Relaxed structures: I4/mcm TiSb2(101) on P63/mmc Co(0001)

2 cells of TiSb2(101) on 11 of Co(0001), with [010] along [5-4-10]; the film is strained by +2.1% and −3.8% in the plane and +1.0% along its normal. The learned potential PET-MAD placed the film on the substrate, for up to three pairs of terminations. DFT then relaxed up to 6 Å on each side of the interface, with the rest of the substrate held and the rest of the film rigid, and the same atoms of each slab alone.

The interface (66 Co, 24 Sb and 12 Ti atoms), relaxed in r2SCAN+rVV10:
102
Lattice="-1.2331 6.4075 0 -8.6319 -2.1358 0 0 0 38.4" pbc="T T F"
Co -8.632 -0.712 7.386
Co -6.166 -0.712 7.386
Co -3.699 -0.712 7.386
Co -7.399 1.424 7.386
Co -4.933 1.424 7.386
Co -2.466 1.424 7.386
Co -8.632 3.56 7.386
Co -6.166 3.56 7.386
Co -3.699 3.56 7.386
Co -1.233 3.56 7.386
Co -2.466 5.696 7.386
Co -7.399 -1.424 9.388
Co -8.632 0.712 9.388
Co -6.166 0.712 9.388
Co -3.699 0.712 9.388
Co -1.233 0.712 9.388
Co -7.399 2.848 9.388
Co -4.933 2.848 9.388
Co -2.466 2.848 9.388
Co -6.166 4.984 9.388
Co -3.699 4.984 9.388
Co -1.233 4.984 9.388
Co -8.632 -0.712 11.389
Co -6.166 -0.712 11.389
Co -3.699 -0.712 11.389
Co -7.399 1.424 11.389
Co -4.933 1.424 11.389
Co -2.466 1.424 11.389
Co -8.632 3.56 11.389
Co -6.166 3.56 11.389
Co -3.699 3.56 11.389
Co -1.233 3.56 11.389
Co -2.466 5.696 11.389
Co -7.405 -1.432 13.347
Co -3.693 0.714 13.345
Co -4.945 2.841 13.342
Co -2.462 2.835 13.347
Co -6.164 4.978 13.342
Co -1.231 4.969 13.349
Co -8.633 0.7 13.363
Co -6.163 0.707 13.354
Co -1.237 0.702 13.357
Co -7.405 2.841 13.358
Co -3.699 4.971 13.354
Co -6.191 -0.751 15.381
Co -8.636 -0.734 15.438
Co -3.695 -0.703 15.365
Co -7.405 1.406 15.409
Co -4.923 1.386 15.407
Co -6.164 3.542 15.406
Co -3.717 3.509 15.364
Co -1.254 3.541 15.423
Co -8.644 3.552 15.432
Co -2.45 5.674 15.41
Co -2.444 1.403 15.461
Co -3.719 4.894 17.229
Co -8.684 0.686 17.349
Co -6.159 0.654 17.319
Co -7.412 2.868 17.33
Co -6.151 5.018 17.316
Co -7.376 -1.45 17.434
Co -1.204 0.64 17.42
Co -3.704 0.711 17.432
Co -4.961 2.816 17.368
Co -2.499 2.828 17.407
Co -1.245 4.93 17.401
Sb -2.509 -0.51 19.44
Sb -7.371 1.431 19.403
Ti -6.282 4.17 19.541
Ti -1.275 2.123 19.585
Sb -4.062 2.424 19.804
Sb -7.816 -1.894 19.975
Sb -5.197 0.123 21.399
Sb -1.527 4.366 21.395
Ti -8.032 0.394 21.897
Ti -4.338 4.679 21.859
Sb -1.83 0.929 22.311
Sb -6.757 3.05 22.27
Sb -7.458 -1.783 23.625
Sb -3.79 2.502 23.61
Ti -6.21 0.859 24.063
Ti -2.509 5.134 24.058
Sb -4.093 -0.95 24.478
Sb -9.025 1.186 24.478
Sb -1.53 1.028 25.807
Sb -6.463 3.164 25.807
Ti -4.329 1.375 26.248
Ti -9.261 3.511 26.248
Sb -6.758 -0.258 26.683
Sb -3.059 4.013 26.683
Sb -3.749 -0.777 28.001
Sb -8.681 1.358 28.001
Ti -2.444 1.825 28.421
Ti -7.377 3.961 28.421
Sb -0.322 -0.021 29.02
Sb -5.255 2.114 29.02
Sb -6.515 -0.224 30.377
Sb -2.816 4.048 30.377
Ti -0.66 2.403 30.528
Ti -5.593 4.539 30.528
Sb -2.81 0.698 31.071
Sb -7.743 2.834 31.071

The strained slab of I4/mcm TiSb2(101) alone (24 Sb and 12 Ti atoms), relaxed in r2SCAN+rVV10:
36
Lattice="-1.2331 6.4075 0 -8.6319 -2.1358 0 0 0 25.6" pbc="T T F"
Sb -2.797 -0.479 6.766
Sb -7.06 1.266 6.991
Sb -3.529 3.038 7.196
Ti -1 1.917 7.444
Ti -6.037 4.103 7.428
Sb -8.85 4.419 7.63
Sb -5.323 -0.029 9.026
Sb -1.428 4.308 9.036
Ti -4.329 4.693 9.516
Ti -8.023 0.31 9.601
Sb -1.834 0.834 9.908
Sb -6.709 2.947 9.956
Sb -3.743 2.44 11.264
Sb -8.673 4.538 11.315
Ti -6.175 0.777 11.743
Ti -2.485 5.068 11.722
Sb -8.998 1.118 12.157
Sb -5.299 5.39 12.157
Sb -1.503 0.96 13.485
Sb -6.436 3.096 13.485
Ti -4.302 1.307 13.927
Ti -9.234 3.443 13.927
Sb -6.731 -0.326 14.361
Sb -3.032 3.946 14.361
Sb -3.722 -0.845 15.68
Sb -8.655 1.291 15.68
Ti -2.417 1.757 16.099
Ti -7.35 3.893 16.099
Sb -5.228 2.047 16.698
Sb -1.529 6.318 16.698
Sb -6.489 -0.292 18.055
Sb -2.789 3.98 18.055
Ti -0.633 2.336 18.206
Ti -5.566 4.472 18.206
Sb -2.783 0.63 18.749
Sb -7.716 2.766 18.749
